Relaxed point defects in Cu2CdGeTeS3 (Cm)

Each is one defect in a periodic cell, named by the atoms that it adds and removes. Nearby atoms may have rearranged, and its site needn't be the most stable one. Unless it was free, the lattice is the bulk crystal's, which may come from another functional.

Ag in place of one Cd atom (AgCd5Cu12Ge6S18Te6, charge -1), loosely relaxed in r2SCAN:
48
Lattice="3.8807 -7.9938 -5.4292 4.1509 -7.9938 5.4243 -8.0316 -7.9938 0.0049" pbc="T T T"
S -2.167 -13.776 -4.298
S 1.847 -9.788 -4.28
Ag -1.974 -15.983 -3.007
Ge -2.226 -12 -2.923
Cd 2.02 -11.988 -2.944
Ge 1.815 -7.987 -2.857
S 4.081 -12.012 -1.451
S 0.037 -16.015 -1.444
S -3.949 -11.993 -1.434
S 0.045 -7.999 -1.43
Te 3.849 -7.995 -1.354
Te -0.233 -20.005 -1.309
Te 3.815 -15.998 -1.324
Te -0.222 -11.991 -1.307
Te -4.237 -7.998 -1.293
Te -0.222 -3.99 -1.3
Cu 0.011 -22.209 0.022
Cu 4.028 -18.205 -0.008
Cu 0.005 -17.782 -0.01
Cu 0.025 -14.231 -0.024
Cu -4.005 -13.801 -0.018
Cu 4.02 -13.791 -0.01
Cu -4.011 -10.217 0.028
Cu 4.041 -10.191 -0.044
Cu 0 -9.779 0.013
Cu 0.013 -6.207 0.014
Cu -4.027 -5.786 0.046
Cu -0.009 -1.782 0.038
S 2.009 -18.171 1.117
S -2.016 -17.793 1.13
S -2 -14.189 1.117
S 6.01 -14.195 1.129
S 1.998 -13.79 1.116
S -6.035 -10.204 1.116
S 2.024 -10.197 1.095
S -2.016 -9.793 1.143
S -2.013 -6.198 1.135
S 2.012 -5.807 1.115
Cd 2.17 -7.998 2.447
Cd -1.855 -19.991 2.484
Ge -2.083 -15.986 2.531
Cd 2.145 -15.984 2.473
Cd -1.867 -11.994 2.486
Ge 1.929 -11.986 2.522
Ge 1.929 -3.98 2.494
Ge -2.119 -7.993 2.564
S -3.822 -16.004 3.997
S 0.196 -12.017 3.996

Ag in place of one Cd atom (AgCd5Cu12Ge6S18Te6, charge -3), loosely relaxed in r2SCAN:
48
Lattice="3.8807 -7.9938 -5.4292 4.1509 -7.9938 5.4243 -8.0316 -7.9938 0.0049" pbc="T T T"
S 1.832 -9.797 -4.262
S -2.153 -13.77 -4.239
Cd 2.077 -12.001 -3.028
Ag -2.005 -15.991 -2.941
Ge -2.195 -11.962 -2.906
Ge 1.826 -8.022 -2.822
S 4.088 -12.087 -1.498
Te -0.125 -20.091 -1.372
S 0.039 -16.011 -1.402
Te 3.808 -16.01 -1.353
S -3.918 -11.948 -1.427
Te -0.131 -11.924 -1.377
Te -4.418 -7.981 -1.44
S 0.037 -7.997 -1.414
Te -0.205 -4.005 -1.278
Te 3.838 -8.009 -1.245
Cu 0.015 -17.865 -0.084
Cu 0.022 -14.166 -0.074
Cu 4.04 -10.295 -0.071
Cu 4.02 -18.184 0.023
Cu 3.991 -13.832 -0.001
Cu -3.976 -13.737 -0.008
Cu -4.058 -10.109 -0.043
Cu 0.015 -6.212 0.045
Cu -4.093 -5.851 -0.03
Cu 0.013 -9.77 0.056
Cu 0.021 -1.842 0.107
Cu 0.002 -22.179 0.152
S -1.972 -18.212 0.992
S -1.936 -13.814 1.027
S 2.005 -18.149 1.118
S 1.996 -13.786 1.13
S 2.042 -10.173 1.127
S -2.051 -9.693 1.1
S -2.053 -6.187 1.101
S 2.026 -5.835 1.122
S 5.961 -14.248 1.175
S -6.013 -10.213 1.158
Ge -2.389 -15.997 2.203
Cd -1.757 -11.827 2.444
Cd -1.811 -20.101 2.518
Ge 1.947 -11.98 2.541
Ge 1.992 -4.011 2.51
Cd 2.068 -15.974 2.56
Cd 2.289 -7.987 2.573
Ge -2.145 -7.949 2.557
S 0.228 -11.992 4.043
S -3.871 -15.998 4.232

One Cu vacancy (Cd8Cu15Ge8S24Te8), relaxed in r2SCAN:
63
Lattice="-8.0316 -7.9938 0.0049 8.0316 -7.9938 -0.0049 -7.7614 0 10.8585" pbc="T T T"
Cu -4.01 -10.192 0.003
Cu 3.985 -5.761 0.021
Cu -3.985 -5.742 0.029
S -2.086 -14.226 1.117
S -6.046 -10.168 1.132
S 2.012 -10.161 1.142
S -2.01 -9.81 1.123
S -2.008 -6.21 1.135
S 1.961 -5.779 1.137
S -5.997 -5.686 1.121
S -2.016 -1.795 1.13
Cd -1.83 -12.06 2.429
Cd -5.91 -7.888 2.404
Ge 1.994 -11.968 2.539
Ge -2.093 -8.016 2.533
Cd 2.155 -7.972 2.491
Ge 5.915 -7.966 2.515
Cd -1.855 -3.993 2.466
Ge 1.938 -3.972 2.534
S 0.22 -11.984 3.97
S -3.855 -7.992 3.969
S 4.203 -8.008 4.013
S 0.199 -3.994 3.992
Te -4.066 -11.987 4.118
Te -8.114 -7.997 4.111
Te -0.087 -7.985 4.143
Te -4.05 -3.987 4.168
Cu -3.882 -14.199 5.428
Cu -7.887 -10.205 5.433
Cu 0.153 -10.213 5.419
Cu -3.891 -9.771 5.415
Cu -3.873 -6.226 5.433
Cu -7.891 -5.781 5.407
Cu 0.142 -5.767 5.451
Cu -3.836 -1.782 5.462
S -1.89 -10.186 6.543
S -5.899 -14.198 6.573
S -9.89 -10.185 6.603
S -5.904 -9.826 6.579
S -5.911 -6.219 6.558
S -9.916 -5.788 6.557
S -1.893 -5.765 6.575
S -5.886 -1.807 6.55
Cd -9.751 -7.978 7.928
Cd -1.675 -7.982 7.905
Cd -5.742 -4.004 7.896
Cd -5.837 -12.009 7.992
Ge -1.957 -11.976 7.951
Ge -5.961 -8.019 7.968
Ge 2.04 -8.018 7.967
Ge -1.9 -3.983 8.027
S -3.692 -11.977 9.407
S -7.691 -8.047 9.435
S 0.349 -7.971 9.39
S -3.702 -3.986 9.42
Te -3.939 -7.972 9.543
Te -11.991 -7.97 9.567
Te -7.978 -4.007 9.557
Te -8.006 -12.221 9.696
Cu -3.731 -10.188 10.846
Cu -7.743 -9.912 10.794
Cu -7.762 -6.237 10.838
Cu -7.752 -1.758 10.812
